Relaxed structures from a DFT study of acetylacetone (enol) adsorbed on hydroxylated α-Al2O3(0001), with 15.3 bridging OH per nm²

They can include metastable forms and reference structures, such as a clean host or a free molecule. Learned potentials proposed many of the starting structures, and made any amorphous part.

A slab (Al49C5H29O86), relaxed in r2SCAN+rVV10 with the first 35 atoms held:
169
Lattice="12.5758 0 0 -6.2879 10.891 0 0 0 28" pbc="T T F"
Al 0.001 0 5
Al 8.085 1.556 5
Al 3.594 3.112 5
Al -0.897 4.668 5
Al 7.187 6.224 5
Al 2.696 7.78 5
Al -1.796 9.335 5
O 11.002 0.59 5.137
O 1.299 1.069 5.137
O 3.871 1.453 5.137
O 6.511 2.146 5.137
O 9.383 2.625 5.137
O -0.621 3.009 5.137
O 2.019 3.702 5.137
O 4.892 4.181 5.137
O 7.464 4.565 5.137
O -2.472 5.258 5.137
O 0.401 5.737 5.137
O 2.972 6.121 5.137
O 5.612 6.814 5.137
O -4.091 7.293 5.137
O -1.519 7.677 5.137
O 1.121 8.369 5.137
O 3.994 8.848 5.137
O 6.565 9.233 5.137
O -3.37 9.925 5.137
O -0.498 10.404 5.137
O 2.074 10.789 5.137
Al 5.391 1.038 6.002
Al 0.899 2.594 6.002
Al 8.984 4.149 6.002
Al 4.492 5.705 6.002
Al 0.001 7.261 6.002
Al -4.49 8.817 6.002
Al 3.594 10.373 6.002
Al 2.696 0.519 6.28
Al 10.779 2.075 6.281
Al 6.289 3.631 6.281
Al 1.797 5.187 6.281
Al -2.694 6.742 6.281
Al 5.39 8.298 6.281
Al 0.899 9.855 6.281
O 4.275 0.066 7.28
O 6.789 0.559 7.276
O 9.598 0.932 7.279
O -0.216 1.621 7.281
O 2.297 2.115 7.278
O 5.106 2.489 7.277
O 7.869 3.178 7.279
O 10.383 3.671 7.278
O 0.615 4.045 7.28
O 3.377 4.733 7.281
O 5.891 5.227 7.279
O 8.7 5.601 7.279
O -1.114 6.289 7.282
O 1.4 6.782 7.28
O 4.209 7.156 7.278
O 6.971 7.844 7.281
O -3.091 8.338 7.279
O -0.283 8.711 7.28
O 2.477 9.399 7.28
O 4.992 9.894 7.277
O -4.774 10.268 7.278
Al 2.697 7.779 8.149
Al -6.287 10.889 8.148
Al 8.085 1.556 8.152
Al 3.596 3.109 8.15
Al -0.898 4.666 8.153
Al 7.189 6.221 8.152
Al -1.793 9.335 8.151
Al 5.39 1.037 8.612
Al 0.894 2.594 8.611
Al 8.981 4.149 8.612
Al 4.491 5.704 8.61
Al -0.002 7.262 8.613
Al -4.492 8.816 8.61
Al 3.588 10.376 8.613
O 8.356 0.119 9.461
O 11.188 0.477 9.469
O 1.114 0.964 9.466
O 3.869 1.677 9.461
O 6.695 2.036 9.461
O 9.196 2.52 9.462
O -0.623 3.231 9.467
O 2.203 3.588 9.469
O 4.705 4.076 9.466
O 7.462 4.79 9.463
O -2.287 5.146 9.469
O 0.214 5.632 9.468
O 2.973 6.344 9.463
O 5.795 6.702 9.47
O 8.299 7.188 9.467
O -1.518 7.898 9.47
O 1.299 8.254 9.479
O 3.809 8.743 9.461
O 6.566 9.456 9.461
O -3.186 9.812 9.465
O -0.685 10.296 9.464
Al 2.7 0.517 10.382
Al 10.774 2.072 10.392
Al 6.292 3.626 10.385
Al 1.798 5.184 10.378
Al -2.694 6.739 10.39
Al 5.392 8.299 10.381
Al 0.898 9.856 10.402
Al 12.559 0.021 10.717
Al 8.062 1.569 10.725
Al 3.573 3.131 10.723
Al -0.92 4.685 10.726
Al 7.163 6.242 10.724
Al 2.677 7.8 10.716
Al -1.818 9.353 10.719
O 6.928 0.447 11.596
H 4.827 0.598 11.638
O 9.607 1.103 11.559
O -0.413 1.544 11.629
O 2.451 1.997 11.613
H 0.335 2.167 11.641
O 5.114 2.655 11.564
O 7.661 3.095 11.627
O -2.051 3.557 11.604
H 8.418 3.704 11.65
O 0.625 4.211 11.569
O 3.176 4.655 11.628
O 6.038 5.11 11.609
H 3.939 5.258 11.645
O 8.705 5.768 11.569
O -1.321 6.206 11.635
O 1.569 6.658 11.625
O 4.216 7.332 11.575
O 6.766 7.767 11.63
O -2.944 8.222 11.611
H 7.524 8.376 11.643
O -0.287 8.897 11.607
O 2.278 9.318 11.616
O 5.152 9.78 11.613
O -4.763 10.432 11.564
O -2.218 10.877 11.624
H -0.573 6.826 11.668
H 3.016 9.95 11.65
H 2.861 1.705 12.43
H 6.432 4.819 12.435
H 2.034 6.311 12.392
H -2.538 7.939 12.434
H 5.569 9.464 12.419
H 7.212 0.218 12.489
H 9.738 1.356 12.476
H 5.295 2.886 12.474
H -1.717 3.279 12.46
H 0.782 4.483 12.472
H 8.874 6.021 12.475
H 4.359 7.647 12.468
H -0.188 9.297 12.474
H -4.571 10.677 12.469
H 1.192 7.957 13.588
H -0.397 0.716 13.764
H 8.715 0.769 14.42
O 1.391 10.583 14.379
O 9.688 1.117 14.47
C 1.459 8.225 14.616
C 2.111 9.567 14.58
C 10.412 0.027 14.658
C 11.873 0.264 14.717
C 3.521 9.688 14.753
H 4.125 8.809 14.93
H 6.134 10.231 14.892
H 2.114 7.455 15.024
H 0.539 8.279 15.2
H -0.473 0.981 15.508

A slab (Al49C5H29O86), relaxed in r2SCAN+rVV10 with the first 35 atoms held:
169
Lattice="12.5758 0 0 -6.2879 10.891 0 0 0 28" pbc="T T F"
Al 0.001 0 5
Al 8.085 1.556 5
Al 3.594 3.112 5
Al -0.897 4.668 5
Al 7.187 6.224 5
Al 2.696 7.78 5
Al -1.796 9.335 5
O 11.002 0.59 5.137
O 1.299 1.069 5.137
O 3.871 1.453 5.137
O 6.511 2.146 5.137
O 9.383 2.625 5.137
O -0.621 3.009 5.137
O 2.019 3.702 5.137
O 4.892 4.181 5.137
O 7.464 4.565 5.137
O -2.472 5.258 5.137
O 0.401 5.737 5.137
O 2.972 6.121 5.137
O 5.612 6.814 5.137
O -4.091 7.293 5.137
O -1.519 7.677 5.137
O 1.121 8.369 5.137
O 3.994 8.848 5.137
O 6.565 9.233 5.137
O -3.37 9.925 5.137
O -0.498 10.404 5.137
O 2.074 10.789 5.137
Al 5.391 1.038 6.002
Al 0.899 2.594 6.002
Al 8.984 4.149 6.002
Al 4.492 5.705 6.002
Al 0.001 7.261 6.002
Al -4.49 8.817 6.002
Al 3.594 10.373 6.002
Al 2.694 0.52 6.281
Al 10.781 2.075 6.281
Al 6.289 3.631 6.281
Al 1.797 5.187 6.282
Al -2.695 6.742 6.28
Al 5.39 8.299 6.281
Al 0.9 9.854 6.281
O 4.276 0.067 7.279
O 6.791 0.558 7.277
O 9.6 0.932 7.279
O -0.218 1.624 7.279
O 2.297 2.117 7.277
O 5.108 2.489 7.279
O 7.87 3.175 7.281
O 10.382 3.672 7.279
O 0.614 4.048 7.279
O 3.377 4.733 7.282
O 5.89 5.225 7.277
O 8.698 5.6 7.279
O -1.117 6.292 7.283
O 1.397 6.783 7.279
O 4.207 7.155 7.279
O 6.97 7.844 7.278
O -3.094 8.338 7.279
O -0.286 8.712 7.281
O 2.479 9.4 7.281
O 4.994 9.893 7.28
O -4.776 10.267 7.278
Al 8.09 1.551 8.149
Al 7.185 6.223 8.146
Al -1.799 9.338 8.146
Al 0.002 0.003 8.156
Al 3.594 3.111 8.155
Al -0.898 4.668 8.153
Al 2.696 7.777 8.152
Al 5.388 1.04 8.607
Al 0.895 2.599 8.612
Al 8.982 4.146 8.611
Al 4.485 5.702 8.611
Al -0.007 7.266 8.614
Al -4.493 8.818 8.608
Al 3.599 10.369 8.614
O 8.367 0.117 9.465
O 11.192 0.47 9.472
O 1.107 0.966 9.457
O 3.872 1.684 9.458
O 6.699 2.025 9.467
O 9.203 2.517 9.466
O -0.623 3.24 9.465
O 2.202 3.597 9.468
O 4.706 4.074 9.469
O 7.459 4.776 9.463
O -2.296 5.149 9.469
O 0.208 5.639 9.469
O 2.969 6.344 9.466
O 5.791 6.692 9.466
O 8.288 7.183 9.465
O -1.533 7.907 9.471
O 1.304 8.257 9.469
O 3.81 8.739 9.469
O 6.569 9.441 9.469
O -3.188 9.827 9.462
O -0.677 10.299 9.46
Al 2.693 0.55 10.385
Al 10.794 2.068 10.384
Al 6.287 3.608 10.387
Al 1.793 5.189 10.391
Al -2.709 6.747 10.389
Al 5.394 8.291 10.396
Al 0.906 9.85 10.386
Al 8.073 1.568 10.718
Al 3.573 3.141 10.734
Al -0.93 4.705 10.725
Al 7.146 6.199 10.711
Al 2.678 7.798 10.724
Al -1.806 9.371 10.707
Al -6.283 10.887 10.733
O 4.091 0.005 11.606
O 6.948 0.437 11.613
H 4.834 0.632 11.617
O 9.612 1.1 11.579
O -0.408 1.54 11.613
O 2.424 2.029 11.579
H 0.36 2.138 11.633
O 5.113 2.637 11.565
O 7.668 3.085 11.629
O -2.042 3.556 11.614
H 8.419 3.701 11.649
O 0.608 4.232 11.577
O 3.17 4.662 11.633
O 6.029 5.078 11.607
O 8.698 5.781 11.57
O -1.351 6.233 11.622
O 1.549 6.673 11.614
O 4.216 7.322 11.578
O 6.748 7.702 11.643
O -3.021 8.294 11.578
O -0.283 8.873 11.564
O 2.276 9.319 11.631
O 5.169 9.762 11.613
O -4.736 10.554 11.625
H 3.917 5.283 11.655
H -0.609 6.86 11.659
H 7.587 8.178 11.653
H 3.031 9.932 11.655
H -4.319 9.704 11.799
H 7.356 0.14 12.429
H 2.654 1.655 12.432
H -1.629 3.282 12.436
H 6.419 4.81 12.442
H 1.954 6.386 12.436
H 9.735 1.42 12.473
H 5.28 2.886 12.473
H 0.776 4.506 12.478
H 8.875 6.009 12.483
H 4.385 7.606 12.477
H -2.836 8.099 12.506
H -0.108 9.098 12.476
H 5.529 9.512 12.473
H 11.873 0.956 13.757
H -1.68 10.451 13.875
H 7.275 8.736 14.145
O 6.428 9.302 14.241
O -3.775 8.555 14.27
C -3.442 9.691 14.703
C -5.739 10.471 14.699
C 12.065 0.609 14.782
C -1.988 10.02 14.835
H -1.413 9.112 15.018
C -4.415 10.688 14.993
H 11.146 0.177 15.179
H 2.181 0.765 15.361
H -0.197 1.457 15.388
H -1.802 10.755 15.617

A slab (Al49C5H29O86), relaxed in r2SCAN+rVV10 with the first 35 atoms held:
169
Lattice="12.5758 0 0 -6.2879 10.891 0 0 0 28" pbc="T T F"
Al 0.001 0 5
Al 8.085 1.556 5
Al 3.594 3.112 5
Al -0.897 4.668 5
Al 7.187 6.224 5
Al 2.696 7.78 5
Al -1.796 9.335 5
O 11.002 0.59 5.137
O 1.299 1.069 5.137
O 3.871 1.453 5.137
O 6.511 2.146 5.137
O 9.383 2.625 5.137
O -0.621 3.009 5.137
O 2.019 3.702 5.137
O 4.892 4.181 5.137
O 7.464 4.565 5.137
O -2.472 5.258 5.137
O 0.401 5.737 5.137
O 2.972 6.121 5.137
O 5.612 6.814 5.137
O -4.091 7.293 5.137
O -1.519 7.677 5.137
O 1.121 8.369 5.137
O 3.994 8.848 5.137
O 6.565 9.233 5.137
O -3.37 9.925 5.137
O -0.498 10.404 5.137
O 2.074 10.789 5.137
Al 5.391 1.038 6.002
Al 0.899 2.594 6.002
Al 8.984 4.149 6.002
Al 4.492 5.705 6.002
Al 0.001 7.261 6.002
Al -4.49 8.817 6.002
Al 3.594 10.373 6.002
Al 2.696 0.519 6.28
Al 10.78 2.075 6.281
Al 6.289 3.631 6.281
Al 1.797 5.187 6.281
Al -2.694 6.742 6.281
Al 5.391 8.298 6.281
Al 0.899 9.854 6.28
O 4.275 0.066 7.281
O 6.789 0.559 7.279
O 9.598 0.933 7.28
O -0.216 1.621 7.281
O 2.298 2.115 7.278
O 5.106 2.489 7.28
O 7.868 3.177 7.282
O 10.382 3.67 7.278
O 0.614 4.043 7.277
O 3.377 4.733 7.28
O 5.891 5.227 7.278
O 8.699 5.6 7.278
O -1.115 6.289 7.279
O 1.399 6.782 7.276
O 4.208 7.157 7.279
O 6.97 7.845 7.281
O -3.092 8.339 7.279
O -0.283 8.713 7.277
O 2.481 9.401 7.279
O 4.993 9.894 7.279
O -4.774 10.268 7.279
Al 0.003 -0.001 8.15
Al 2.695 7.778 8.15
Al -1.794 9.334 8.149
Al 8.086 1.554 8.151
Al 3.594 3.111 8.151
Al -0.897 4.667 8.151
Al 7.188 6.222 8.151
Al 5.386 1.039 8.61
Al 0.896 2.596 8.611
Al 8.981 4.15 8.612
Al 4.488 5.707 8.613
Al 0 7.259 8.612
Al -4.492 8.816 8.612
Al 3.591 10.372 8.61
O 8.361 0.119 9.466
O 11.185 0.476 9.47
O 1.112 0.965 9.466
O 3.869 1.677 9.466
O 6.693 2.033 9.471
O 9.196 2.519 9.467
O -0.623 3.229 9.465
O 2.202 3.589 9.469
O 4.707 4.077 9.466
O 7.463 4.787 9.466
O -2.291 5.144 9.467
O 0.212 5.625 9.457
O 2.968 6.344 9.461
O 5.799 6.7 9.467
O 8.298 7.186 9.465
O -1.52 7.9 9.461
O 1.308 8.264 9.457
O 3.809 8.743 9.469
O 6.566 9.457 9.466
O -3.189 9.816 9.471
O -0.687 10.301 9.464
Al 2.695 0.519 10.386
Al 10.78 2.073 10.387
Al 6.289 3.629 10.387
Al 1.795 5.184 10.398
Al -2.694 6.741 10.39
Al 5.394 8.296 10.385
Al 0.897 9.85 10.379
Al 12.552 0.02 10.72
Al 8.062 1.575 10.723
Al 3.572 3.138 10.72
Al -0.92 4.686 10.72
Al 7.168 6.242 10.723
Al 2.677 7.792 10.72
Al -1.819 9.348 10.72
O 6.938 0.44 11.611
H 4.829 0.601 11.643
O 9.603 1.096 11.572
O -0.423 1.541 11.63
O 2.449 2 11.61
O 5.111 2.656 11.573
O 7.663 3.095 11.631
O -2.046 3.554 11.61
O 0.615 4.216 11.58
O 3.165 4.65 11.627
O 6.046 5.109 11.617
O 8.707 5.77 11.576
O -1.318 6.21 11.617
O 1.526 6.676 11.557
H -0.565 6.826 11.621
O 4.222 7.315 11.556
O 6.766 7.765 11.631
O -2.946 8.223 11.604
O -0.274 8.884 11.563
O 2.279 9.319 11.631
O 5.143 9.776 11.614
H 3.031 9.937 11.633
O -4.773 10.445 11.583
O -2.214 10.877 11.631
H 0.324 2.163 11.65
H 8.417 3.71 11.651
H 3.9 5.284 11.658
H 7.526 8.372 11.655
H 7.335 0.145 12.434
H 2.854 1.731 12.437
H -1.642 3.276 12.435
H 6.465 4.818 12.431
H 5.556 9.476 12.428
H 9.769 1.377 12.471
H 5.267 2.953 12.47
H 0.779 4.492 12.483
H 8.878 6.047 12.476
H 1.645 6.475 12.489
H 4.418 7.505 12.472
H -2.589 7.938 12.453
H -0.107 9.157 12.467
H -4.658 10.781 12.472
H 2.791 8.641 13.836
H -2.49 10.193 13.782
H -0.926 6.995 14.153
O 0.607 6.722 14.276
O -1.729 7.614 14.277
C 1.022 7.851 14.633
C 2.493 8.099 14.743
C -1.235 8.771 14.676
H 3.031 7.153 14.794
C -2.234 9.858 14.798
C 0.116 8.932 14.876
H 0.493 9.892 15.2
H -3.141 9.484 15.274
H -1.835 10.704 15.353
H 2.734 8.726 15.602

A slab (Al49C5H29O86), relaxed in r2SCAN+rVV10 with the first 35 atoms held:
169
Lattice="12.5758 0 0 -6.2879 10.891 0 0 0 28" pbc="T T F"
Al 0.001 0 5
Al 8.085 1.556 5
Al 3.594 3.112 5
Al -0.897 4.668 5
Al 7.187 6.224 5
Al 2.696 7.78 5
Al -1.796 9.335 5
O 11.002 0.59 5.137
O 1.299 1.069 5.137
O 3.871 1.453 5.137
O 6.511 2.146 5.137
O 9.383 2.625 5.137
O -0.621 3.009 5.137
O 2.019 3.702 5.137
O 4.892 4.181 5.137
O 7.464 4.565 5.137
O -2.472 5.258 5.137
O 0.401 5.737 5.137
O 2.972 6.121 5.137
O 5.612 6.814 5.137
O -4.091 7.293 5.137
O -1.519 7.677 5.137
O 1.121 8.369 5.137
O 3.994 8.848 5.137
O 6.565 9.233 5.137
O -3.37 9.925 5.137
O -0.498 10.404 5.137
O 2.074 10.789 5.137
Al 5.391 1.038 6.002
Al 0.899 2.594 6.002
Al 8.984 4.149 6.002
Al 4.492 5.705 6.002
Al 0.001 7.261 6.002
Al -4.49 8.817 6.002
Al 3.594 10.373 6.002
Al 2.695 0.519 6.281
Al 10.78 2.075 6.282
Al 6.289 3.631 6.281
Al 1.797 5.187 6.281
Al -2.694 6.742 6.28
Al 5.39 8.299 6.281
Al 0.899 9.855 6.281
O 4.276 0.067 7.277
O 6.789 0.56 7.277
O 9.597 0.933 7.28
O -0.216 1.621 7.282
O 2.297 2.115 7.279
O 5.106 2.49 7.28
O 7.869 3.177 7.282
O 10.382 3.67 7.279
O 0.615 4.045 7.279
O 3.377 4.733 7.282
O 5.891 5.226 7.279
O 8.7 5.6 7.279
O -1.113 6.287 7.28
O 1.4 6.783 7.28
O 4.208 7.156 7.28
O 6.969 7.844 7.279
O -3.092 8.337 7.275
O -0.282 8.711 7.277
O 2.478 9.4 7.282
O 4.991 9.895 7.279
O -4.776 10.268 7.278
Al 7.188 6.222 8.149
Al -1.795 9.336 8.145
Al 8.085 1.554 8.152
Al 3.594 3.109 8.154
Al -0.896 4.665 8.151
Al 2.697 7.779 8.152
Al -6.288 10.889 8.155
Al 5.386 1.039 8.611
Al 0.897 2.592 8.613
Al 8.981 4.148 8.611
Al 4.489 5.704 8.612
Al -0.001 7.262 8.61
Al -4.494 8.819 8.609
Al 3.59 10.376 8.613
O 8.359 0.121 9.466
O 11.187 0.477 9.471
O 1.111 0.961 9.467
O 3.867 1.677 9.464
O 6.695 2.034 9.468
O 9.197 2.521 9.468
O -0.621 3.234 9.465
O 2.203 3.59 9.47
O 4.705 4.076 9.469
O 7.462 4.788 9.465
O -2.288 5.145 9.468
O 0.215 5.634 9.469
O 2.972 6.345 9.467
O 5.794 6.7 9.471
O 8.296 7.185 9.46
O -1.52 7.897 9.458
O 1.302 8.254 9.475
O 3.806 8.745 9.466
O 6.561 9.453 9.461
O -3.184 9.814 9.457
O -0.682 10.3 9.457
Al 2.695 0.514 10.394
Al 10.783 2.073 10.387
Al 6.288 3.628 10.386
Al 1.799 5.184 10.384
Al -2.695 6.743 10.379
Al 5.389 8.299 10.382
Al 0.896 9.852 10.394
Al -0.014 0.022 10.732
Al 8.063 1.574 10.725
Al 3.57 3.125 10.728
Al -0.919 4.691 10.723
Al 7.166 6.24 10.718
Al 2.672 7.802 10.724
Al -1.817 9.353 10.707
O 6.934 0.446 11.61
H 4.825 0.604 11.633
O 9.605 1.101 11.569
O -0.424 1.545 11.629
O 2.439 1.999 11.604
O 5.116 2.655 11.566
O 7.663 3.098 11.63
O -2.042 3.558 11.616
H 8.419 3.709 11.649
O 0.622 4.217 11.57
O 3.174 4.652 11.632
O 6.044 5.113 11.617
H 3.935 5.258 11.65
O 8.708 5.769 11.569
O -1.323 6.215 11.629
O 1.564 6.662 11.632
H -0.58 6.842 11.639
O 4.217 7.329 11.576
O 6.777 7.772 11.617
O -2.955 8.226 11.583
H 7.529 8.391 11.592
O -0.283 8.89 11.574
O 2.275 9.323 11.63
O 5.145 9.779 11.614
H 3.023 9.944 11.647
O -4.762 10.435 11.562
O -2.212 10.876 11.614
H 0.338 2.148 11.654
H -1.63 3.257 12.429
H 6.453 4.808 12.43
H 2.024 6.338 12.412
H -2.607 7.942 12.433
H 5.546 9.51 12.443
H 7.302 0.163 12.451
H 9.772 1.357 12.475
H 2.765 1.703 12.456
H 5.282 2.892 12.478
H 0.79 4.483 12.474
H 8.895 6.032 12.47
H 4.355 7.636 12.472
H -0.218 9.263 12.457
H -4.534 10.553 12.489
H 0.195 7.405 13.794
H 6.992 7.987 13.83
H -2.097 10.073 14.139
O -1.195 9.607 14.264
O -3.647 10.083 14.289
C -1.48 8.373 14.635
C -3.861 8.898 14.637
C -0.3 7.485 14.767
C -2.781 7.977 14.836
C 7.307 8.416 14.792
H 6.653 9.255 15.029
H -0.586 6.491 15.105
H -2.982 6.961 15.144
H 0.416 7.925 15.465
H 7.223 7.64 15.553

A slab (Al49C5H29O86), relaxed in r2SCAN+rVV10 with the first 35 atoms held:
169
Lattice="12.5758 0 0 -6.2879 10.891 0 0 0 28" pbc="T T F"
Al 0.001 0 5
Al 8.085 1.556 5
Al 3.594 3.112 5
Al -0.897 4.668 5
Al 7.187 6.224 5
Al 2.696 7.78 5
Al -1.796 9.335 5
O 11.002 0.59 5.137
O 1.299 1.069 5.137
O 3.871 1.453 5.137
O 6.511 2.146 5.137
O 9.383 2.625 5.137
O -0.621 3.009 5.137
O 2.019 3.702 5.137
O 4.892 4.181 5.137
O 7.464 4.565 5.137
O -2.472 5.258 5.137
O 0.401 5.737 5.137
O 2.972 6.121 5.137
O 5.612 6.814 5.137
O -4.091 7.293 5.137
O -1.519 7.677 5.137
O 1.121 8.369 5.137
O 3.994 8.848 5.137
O 6.565 9.233 5.137
O -3.37 9.925 5.137
O -0.498 10.404 5.137
O 2.074 10.789 5.137
Al 5.391 1.038 6.002
Al 0.899 2.594 6.002
Al 8.984 4.149 6.002
Al 4.492 5.705 6.002
Al 0.001 7.261 6.002
Al -4.49 8.817 6.002
Al 3.594 10.373 6.002
Al 2.695 0.519 6.281
Al 10.78 2.075 6.281
Al 6.289 3.631 6.281
Al 1.797 5.187 6.281
Al -2.694 6.742 6.28
Al 5.39 8.299 6.281
Al 0.899 9.855 6.28
O 4.275 0.067 7.277
O 6.789 0.56 7.277
O 9.597 0.933 7.28
O -0.216 1.622 7.282
O 2.297 2.115 7.279
O 5.106 2.49 7.28
O 7.869 3.177 7.282
O 10.382 3.671 7.279
O 0.615 4.045 7.279
O 3.377 4.733 7.282
O 5.891 5.227 7.279
O 8.7 5.6 7.279
O -1.114 6.288 7.28
O 1.4 6.783 7.28
O 4.208 7.156 7.28
O 6.969 7.844 7.28
O -3.092 8.338 7.275
O -0.282 8.711 7.277
O 2.478 9.4 7.282
O 4.991 9.895 7.279
O -4.776 10.268 7.278
Al 7.188 6.223 8.149
Al -1.795 9.336 8.145
Al 8.085 1.554 8.152
Al 3.594 3.11 8.154
Al -0.896 4.665 8.151
Al 2.697 7.779 8.152
Al -6.288 10.889 8.154
Al 5.386 1.039 8.611
Al 0.897 2.592 8.613
Al 8.981 4.149 8.611
Al 4.489 5.705 8.612
Al -0.001 7.262 8.61
Al -4.494 8.82 8.609
Al 3.59 10.376 8.613
O 8.359 0.121 9.466
O 11.186 0.477 9.47
O 1.111 0.962 9.467
O 3.867 1.677 9.464
O 6.695 2.034 9.468
O 9.197 2.521 9.468
O -0.621 3.235 9.464
O 2.203 3.591 9.47
O 4.705 4.077 9.469
O 7.462 4.788 9.465
O -2.288 5.146 9.469
O 0.215 5.635 9.469
O 2.972 6.345 9.468
O 5.794 6.7 9.471
O 8.296 7.186 9.461
O -1.52 7.898 9.458
O 1.302 8.255 9.476
O 3.806 8.745 9.466
O 6.561 9.454 9.461
O -3.184 9.814 9.457
O -0.682 10.3 9.457
Al 2.694 0.514 10.393
Al 10.783 2.074 10.386
Al 6.288 3.628 10.386
Al 1.799 5.185 10.384
Al -2.695 6.743 10.379
Al 5.389 8.3 10.382
Al 0.896 9.852 10.394
Al -0.014 0.023 10.731
Al 8.063 1.575 10.724
Al 3.57 3.126 10.728
Al -0.92 4.691 10.723
Al 7.166 6.24 10.718
Al 2.672 7.802 10.724
Al -1.817 9.354 10.707
O 6.935 0.446 11.61
H 4.826 0.605 11.631
O 9.605 1.101 11.569
O -0.424 1.546 11.628
O 2.438 2 11.604
O 5.116 2.656 11.566
O 7.663 3.099 11.63
O -2.042 3.558 11.616
H 8.419 3.71 11.649
O 0.622 4.217 11.57
O 3.174 4.653 11.632
O 6.044 5.114 11.617
H 3.934 5.259 11.65
O 8.707 5.769 11.57
O -1.323 6.215 11.629
O 1.563 6.663 11.632
H -0.58 6.842 11.64
O 4.217 7.33 11.576
O 6.777 7.773 11.618
O -2.955 8.227 11.584
H 7.528 8.392 11.593
O -0.283 8.891 11.575
O 2.275 9.323 11.63
O 5.144 9.78 11.613
H 3.023 9.944 11.646
O -4.762 10.436 11.562
O -2.212 10.877 11.614
H 0.338 2.149 11.654
H -1.63 3.257 12.429
H 6.453 4.809 12.431
H 2.02 6.34 12.413
H -2.607 7.945 12.435
H 5.543 9.512 12.444
H 7.302 0.164 12.451
H 9.772 1.358 12.475
H 2.765 1.704 12.456
H 5.282 2.892 12.477
H 0.79 4.483 12.474
H 8.894 6.033 12.47
H 4.356 7.637 12.472
H -0.217 9.265 12.457
H -4.536 10.563 12.489
H 0.167 7.402 13.809
H 6.985 8.023 13.831
H -2.096 10.101 14.132
O -1.198 9.628 14.263
O -3.647 10.123 14.282
C -1.494 8.399 14.644
C -3.871 8.942 14.635
C -0.321 7.503 14.784
C -2.798 8.015 14.844
C 7.293 8.47 14.787
H 6.641 9.317 15.001
H -0.614 6.518 15.141
H -3.009 7.002 15.159
H 0.404 7.948 15.469
H 7.198 7.711 15.563

The free adsorbate (C5H8O2), relaxed in r2SCAN+rVV10:
15
C5H8O2
C -1.865 -1.779 -0.003
C -1.205 -0.432 -0.075
O -1.923 0.577 -0.274
C 0.209 -0.318 0.071
C 0.799 0.923 -0.013
C 2.259 1.162 0.117
O 0.08 2 -0.223
H -2.301 -2.009 -0.978
H -2.687 -1.737 0.711
H -1.172 -2.571 0.274
H 0.817 -1.192 0.244
H 2.443 1.869 0.928
H 2.801 0.239 0.309
H 2.637 1.622 -0.798
H -0.892 1.647 -0.289
